Relaxed structures from a DFT study of AlH(CH3)Cl adsorbed on Al-terminated Al3Ti(110)

They can include metastable forms and reference structures, such as a clean host or a free molecule. Learned potentials proposed many of the starting structures, and made any amorphous part.

A slab (Al67CClH4Ti18), relaxed in rev-vdW-DF2 with the first 48 atoms held:
91
Lattice="10.842 0 0 -2.7105 12.9145 0 0 0 25" pbc="T T F"
Al 1.355 2.152 6
Al 4.066 2.152 6
Al 6.776 2.152 6
Al 9.487 2.152 6
Al -1.355 6.457 6
Al 1.355 6.457 6
Al 4.066 6.457 6
Al 6.776 6.457 6
Al -1.355 10.762 6
Al 1.355 10.762 6
Al 4.066 10.762 6
Al 6.776 10.762 6
Al 0 0 7.355
Ti 2.711 0 7.355
Al 5.421 0 7.355
Ti 8.132 0 7.355
Ti 0 4.305 7.355
Al 2.71 4.305 7.355
Ti 5.421 4.305 7.355
Al 8.132 4.305 7.355
Al 0 8.61 7.355
Ti 2.711 8.61 7.355
Al 5.421 8.61 7.355
Ti 8.131 8.61 7.355
Al 1.355 2.152 8.71
Al 4.066 2.152 8.71
Al 6.776 2.152 8.71
Al 9.487 2.152 8.71
Al -1.355 6.457 8.71
Al 1.355 6.457 8.71
Al 4.066 6.457 8.71
Al 6.776 6.457 8.71
Al -1.355 10.762 8.71
Al 1.355 10.762 8.71
Al 4.066 10.762 8.71
Al 6.776 10.762 8.71
Ti 0 0 10.066
Al 2.711 0 10.066
Ti 5.421 0 10.066
Al 8.132 0 10.066
Al 0 4.305 10.066
Ti 2.71 4.305 10.066
Al 5.421 4.305 10.066
Ti 8.132 4.305 10.066
Ti 0 8.61 10.066
Al 2.711 8.61 10.066
Ti 5.421 8.61 10.066
Al 8.131 8.61 10.066
Al 4.069 2.15 11.411
Al 1.359 2.151 11.412
Al 6.78 2.157 11.408
Al 9.491 2.155 11.413
Al 1.353 6.459 11.376
Al 4.063 6.453 11.41
Al 6.773 6.456 11.388
Al 9.482 6.464 11.421
Al -1.363 10.751 11.439
Al 1.352 10.763 11.387
Al 4.06 10.766 11.403
Al 6.77 10.762 11.37
Ti 8.13 0.006 12.778
Ti 0.008 4.322 12.785
Ti 5.423 4.306 12.782
Ti 2.702 8.611 12.77
Ti 8.098 8.605 12.765
Ti 0.006 12.899 12.792
Al -0.015 8.616 12.929
Al 5.388 8.609 12.918
Al 5.424 0.014 12.961
Al 2.718 4.288 12.962
Al 8.137 4.343 13.004
Al -2.706 12.894 13.018
Al 1.385 6.447 14.01
Al 6.745 6.486 14.01
Al 1.382 10.764 14.029
Al 6.732 10.764 13.978
Al 4.063 2.147 14.068
Al 1.352 2.154 14.068
Al 6.783 2.156 14.061
Al 9.494 2.169 14.065
Al 4.066 6.46 14.065
Al 4.06 10.758 14.054
Al -1.336 6.486 14.17
Al -1.327 10.747 14.208
Al 8.226 8.791 15.55
H -1.418 10.147 15.835
Cl -1.249 7.064 16.472
H 6.047 8.475 16.916
C 6.944 9.108 17.022
H 6.604 10.156 17.059
H 7.411 8.877 17.992

A slab (Al67CClH4Ti18), relaxed in rev-vdW-DF2 with the first 48 atoms held:
91
Lattice="10.842 0 0 -2.7105 12.9145 0 0 0 25" pbc="T T F"
Al 1.355 2.152 6
Al 4.066 2.152 6
Al 6.776 2.152 6
Al 9.487 2.152 6
Al -1.355 6.457 6
Al 1.355 6.457 6
Al 4.066 6.457 6
Al 6.776 6.457 6
Al -1.355 10.762 6
Al 1.355 10.762 6
Al 4.066 10.762 6
Al 6.776 10.762 6
Al 0 0 7.355
Ti 2.711 0 7.355
Al 5.421 0 7.355
Ti 8.132 0 7.355
Ti 0 4.305 7.355
Al 2.71 4.305 7.355
Ti 5.421 4.305 7.355
Al 8.132 4.305 7.355
Al 0 8.61 7.355
Ti 2.711 8.61 7.355
Al 5.421 8.61 7.355
Ti 8.131 8.61 7.355
Al 1.355 2.152 8.71
Al 4.066 2.152 8.71
Al 6.776 2.152 8.71
Al 9.487 2.152 8.71
Al -1.355 6.457 8.71
Al 1.355 6.457 8.71
Al 4.066 6.457 8.71
Al 6.776 6.457 8.71
Al -1.355 10.762 8.71
Al 1.355 10.762 8.71
Al 4.066 10.762 8.71
Al 6.776 10.762 8.71
Ti 0 0 10.066
Al 2.711 0 10.066
Ti 5.421 0 10.066
Al 8.132 0 10.066
Al 0 4.305 10.066
Ti 2.71 4.305 10.066
Al 5.421 4.305 10.066
Ti 8.132 4.305 10.066
Ti 0 8.61 10.066
Al 2.711 8.61 10.066
Ti 5.421 8.61 10.066
Al 8.131 8.61 10.066
Al 9.49 2.15 11.411
Al 1.359 2.157 11.408
Al 4.07 2.155 11.413
Al 6.78 2.151 11.412
Al 1.352 6.457 11.388
Al 4.061 6.464 11.421
Al 6.774 6.459 11.376
Al 9.485 6.453 11.41
Al -1.361 10.766 11.403
Al 1.349 10.762 11.37
Al 4.058 10.75 11.44
Al 6.773 10.763 11.387
Ti 2.709 0.005 12.778
Ti 0.002 4.306 12.782
Ti 5.429 4.322 12.784
Ti 2.677 8.604 12.766
Ti 8.123 8.611 12.77
Ti 5.427 12.899 12.792
Al -0.032 8.608 12.918
Al 5.406 8.616 12.929
Al 0.004 0.014 12.961
Al 2.717 4.343 13.003
Al 8.139 4.287 12.962
Al 2.715 12.894 13.018
Al 6.807 6.447 14.009
Al 1.325 6.485 14.01
Al 1.311 10.763 13.978
Al 6.803 10.764 14.029
Al 9.485 2.147 14.068
Al 1.362 2.156 14.062
Al 4.073 2.169 14.065
Al 6.773 2.154 14.068
Al -1.354 6.459 14.065
Al -1.361 10.759 14.053
Al 4.086 6.485 14.169
Al 4.094 10.748 14.208
Al 2.81 8.79 15.551
H 4.004 10.149 15.836
Cl 4.179 7.061 16.47
H 0.7 8.376 16.991
C 1.538 9.09 17.035
H 1.106 10.104 17.022
H 2.047 8.958 18.002

A slab (Al67CClH4Ti18), relaxed in rev-vdW-DF2 with the first 48 atoms held:
91
Lattice="10.842 0 0 -2.7105 12.9145 0 0 0 25" pbc="T T F"
Al 1.355 2.152 6
Al 4.066 2.152 6
Al 6.776 2.152 6
Al 9.487 2.152 6
Al -1.355 6.457 6
Al 1.355 6.457 6
Al 4.066 6.457 6
Al 6.776 6.457 6
Al -1.355 10.762 6
Al 1.355 10.762 6
Al 4.066 10.762 6
Al 6.776 10.762 6
Al 0 0 7.355
Ti 2.711 0 7.355
Al 5.421 0 7.355
Ti 8.132 0 7.355
Ti 0 4.305 7.355
Al 2.71 4.305 7.355
Ti 5.421 4.305 7.355
Al 8.132 4.305 7.355
Al 0 8.61 7.355
Ti 2.711 8.61 7.355
Al 5.421 8.61 7.355
Ti 8.131 8.61 7.355
Al 1.355 2.152 8.71
Al 4.066 2.152 8.71
Al 6.776 2.152 8.71
Al 9.487 2.152 8.71
Al -1.355 6.457 8.71
Al 1.355 6.457 8.71
Al 4.066 6.457 8.71
Al 6.776 6.457 8.71
Al -1.355 10.762 8.71
Al 1.355 10.762 8.71
Al 4.066 10.762 8.71
Al 6.776 10.762 8.71
Ti 0 0 10.066
Al 2.711 0 10.066
Ti 5.421 0 10.066
Al 8.132 0 10.066
Al 0 4.305 10.066
Ti 2.71 4.305 10.066
Al 5.421 4.305 10.066
Ti 8.132 4.305 10.066
Ti 0 8.61 10.066
Al 2.711 8.61 10.066
Ti 5.421 8.61 10.066
Al 8.131 8.61 10.066
Al 1.357 2.158 11.407
Al 4.066 2.152 11.409
Al 6.778 2.151 11.41
Al 9.485 2.156 11.41
Al -1.353 6.458 11.408
Al 1.356 6.457 11.388
Al 4.064 6.457 11.398
Al 6.775 6.456 11.408
Al -1.36 10.765 11.379
Al 1.354 10.75 11.414
Al 4.067 10.756 11.411
Al 6.777 10.764 11.377
Ti 2.702 0 12.77
Ti -0.001 4.311 12.787
Ti 5.423 4.305 12.789
Ti 2.71 8.616 12.792
Ti 8.133 8.613 12.77
Ti 5.429 12.906 12.771
Al 0 0.03 12.946
Al -0.008 8.641 12.94
Al 5.431 8.633 12.932
Al 2.715 4.309 12.98
Al 8.131 4.302 12.974
Al 2.718 12.867 13.012
Al 1.342 6.465 14.011
Al 4.078 6.484 14.033
Al -1.394 10.777 14.014
Al 6.802 10.778 14.008
Al 1.362 2.148 14.062
Al 4.067 2.142 14.062
Al 6.778 2.138 14.062
Al 9.483 2.148 14.066
Al 6.778 6.464 14.063
Al 9.483 6.464 14.058
Al 1.284 10.811 14.143
Al 4.119 10.752 14.151
Al 2.415 8.896 15.581
H 1.316 10.331 15.788
Cl 4.145 10.274 16.475
H 0.918 7.306 16.993
C 1.883 7.817 17.145
H 2.638 7.043 17.361
H 1.787 8.458 18.035

A slab (Al67CClH4Ti18), relaxed in rev-vdW-DF2 with the first 48 atoms held:
91
Lattice="10.842 0 0 -2.7105 12.9145 0 0 0 25" pbc="T T F"
Al 1.355 2.152 6
Al 4.066 2.152 6
Al 6.776 2.152 6
Al 9.487 2.152 6
Al -1.355 6.457 6
Al 1.355 6.457 6
Al 4.066 6.457 6
Al 6.776 6.457 6
Al -1.355 10.762 6
Al 1.355 10.762 6
Al 4.066 10.762 6
Al 6.776 10.762 6
Al 0 0 7.355
Ti 2.711 0 7.355
Al 5.421 0 7.355
Ti 8.132 0 7.355
Ti 0 4.305 7.355
Al 2.71 4.305 7.355
Ti 5.421 4.305 7.355
Al 8.132 4.305 7.355
Al 0 8.61 7.355
Ti 2.711 8.61 7.355
Al 5.421 8.61 7.355
Ti 8.131 8.61 7.355
Al 1.355 2.152 8.71
Al 4.066 2.152 8.71
Al 6.776 2.152 8.71
Al 9.487 2.152 8.71
Al -1.355 6.457 8.71
Al 1.355 6.457 8.71
Al 4.066 6.457 8.71
Al 6.776 6.457 8.71
Al -1.355 10.762 8.71
Al 1.355 10.762 8.71
Al 4.066 10.762 8.71
Al 6.776 10.762 8.71
Ti 0 0 10.066
Al 2.711 0 10.066
Ti 5.421 0 10.066
Al 8.132 0 10.066
Al 0 4.305 10.066
Ti 2.71 4.305 10.066
Al 5.421 4.305 10.066
Ti 8.132 4.305 10.066
Ti 0 8.61 10.066
Al 2.711 8.61 10.066
Ti 5.421 8.61 10.066
Al 8.131 8.61 10.066
Al 1.354 2.146 11.409
Al 4.067 2.14 11.415
Al 6.78 2.155 11.379
Al 9.485 2.154 11.376
Al -1.354 6.462 11.409
Al 1.355 6.456 11.411
Al 4.066 6.455 11.408
Al 6.773 6.462 11.409
Al -1.354 10.762 11.402
Al 1.353 10.762 11.385
Al 4.064 10.762 11.406
Al 6.778 10.762 11.41
Ti 2.709 0.007 12.792
Ti 8.129 0.003 12.77
Ti -0.008 4.298 12.771
Ti 5.429 4.303 12.77
Ti 2.71 8.609 12.788
Ti 8.129 8.616 12.789
Al 5.428 0.034 12.94
Al 10.831 0.02 12.932
Al 8.131 4.335 12.946
Al 2.702 4.256 13.012
Al -0.005 8.613 12.982
Al 5.42 8.608 12.972
Al 6.814 2.168 14.016
Al 9.46 2.166 14.006
Al -1.369 10.788 14.036
Al 1.366 10.77 14.009
Al 1.301 2.141 14.147
Al 4.136 2.201 14.147
Al 1.351 6.443 14.064
Al 4.063 6.447 14.059
Al -1.35 6.452 14.066
Al 6.771 6.452 14.064
Al 4.068 10.767 14.057
Al 6.773 10.771 14.066
Al 2.995 0.285 15.581
H 4.102 1.714 15.791
Cl 1.271 1.677 16.472
H 1.744 11.578 17
C 0.793 12.115 17.149
H 0.018 11.363 17.369
H 0.906 12.757 18.037

A slab (Al67CClH4Ti18), relaxed in rev-vdW-DF2 with the first 48 atoms held:
91
Lattice="10.842 0 0 -2.7105 12.9145 0 0 0 25" pbc="T T F"
Al 1.355 2.152 6
Al 4.066 2.152 6
Al 6.776 2.152 6
Al 9.487 2.152 6
Al -1.355 6.457 6
Al 1.355 6.457 6
Al 4.066 6.457 6
Al 6.776 6.457 6
Al -1.355 10.762 6
Al 1.355 10.762 6
Al 4.066 10.762 6
Al 6.776 10.762 6
Al 0 0 7.355
Ti 2.711 0 7.355
Al 5.421 0 7.355
Ti 8.132 0 7.355
Ti 0 4.305 7.355
Al 2.71 4.305 7.355
Ti 5.421 4.305 7.355
Al 8.132 4.305 7.355
Al 0 8.61 7.355
Ti 2.711 8.61 7.355
Al 5.421 8.61 7.355
Ti 8.131 8.61 7.355
Al 1.355 2.152 8.71
Al 4.066 2.152 8.71
Al 6.776 2.152 8.71
Al 9.487 2.152 8.71
Al -1.355 6.457 8.71
Al 1.355 6.457 8.71
Al 4.066 6.457 8.71
Al 6.776 6.457 8.71
Al -1.355 10.762 8.71
Al 1.355 10.762 8.71
Al 4.066 10.762 8.71
Al 6.776 10.762 8.71
Ti 0 0 10.066
Al 2.711 0 10.066
Ti 5.421 0 10.066
Al 8.132 0 10.066
Al 0 4.305 10.066
Ti 2.71 4.305 10.066
Al 5.421 4.305 10.066
Ti 8.132 4.305 10.066
Ti 0 8.61 10.066
Al 2.711 8.61 10.066
Ti 5.421 8.61 10.066
Al 8.131 8.61 10.066
Al 4.075 2.144 11.387
Al 6.78 2.144 11.412
Al 9.495 2.134 11.409
Al 1.366 2.155 11.409
Al 1.352 6.457 11.404
Al 4.062 6.453 11.386
Al 6.771 6.481 11.414
Al 9.483 6.46 11.387
Al -1.355 10.761 11.409
Al 1.355 10.762 11.404
Al 4.066 10.763 11.405
Al 6.78 10.763 11.407
Al 8.188 4.25 12.833
Ti 0.003 4.306 12.79
Ti 2.704 8.617 12.767
Ti 8.14 8.59 12.782
Ti 0 12.908 12.784
Ti 5.424 12.897 12.789
Al 2.69 4.291 12.916
Ti 5.431 4.325 12.851
Al 5.416 8.627 12.938
Al 0.005 8.621 12.951
Al 2.714 12.896 12.962
Al 8.133 12.897 12.975
Al 4.037 2.102 14.01
H 6.818 4.809 13.961
Al -1.325 6.466 14.02
Al 4 6.553 13.999
Al 1.342 2.145 14.064
Al 6.801 2.084 14.062
Al 9.485 2.148 14.073
Al 1.346 6.455 14.059
Al -1.357 10.748 14.064
Al 6.783 10.741 14.068
Al 1.357 10.759 14.061
Al 4.064 10.759 14.063
Al 6.813 6.64 14.242
Al 4.947 4.441 15.502
Cl 6.627 5.89 16.482
H 2.961 3.543 16.911
C 3.958 3.951 17.136
H 4.511 3.189 17.709
H 3.835 4.832 17.784
